Relaxed surfaces of SnSe (P41212)

Miller indices refer to the conventional cell with roughly a = 4.3 Å, c = 23.3 Å. A slab's termination, or an adsorbate's site, needn't be the most stable one. Unless it was free, the lattice is the bulk crystal's, which may come from another functional.

A (001) slab (8 Se and 8 Sn atoms), relaxed in r2SCAN+rVV10:
16
Lattice="4.2704 0 0 0 4.2704 0 0 0 34.8295" pbc="T T F"
Sn 1.072 1.383 7.162
Se 3.204 3.253 7.405
Se 1.068 1.117 9.849
Sn 3.206 3.537 10.106
Sn 1.063 2.867 12.984
Se 3.195 1.036 13.265
Se 1.06 3.165 15.693
Sn 3.195 0.724 15.971
Sn 3.21 2.859 18.858
Se 1.075 1.03 19.137
Se 3.211 3.171 21.564
Sn 1.072 0.732 21.846
Sn 3.199 1.402 24.723
Se 1.067 3.252 24.98
Se 3.202 1.118 27.425
Sn 1.064 3.519 27.668
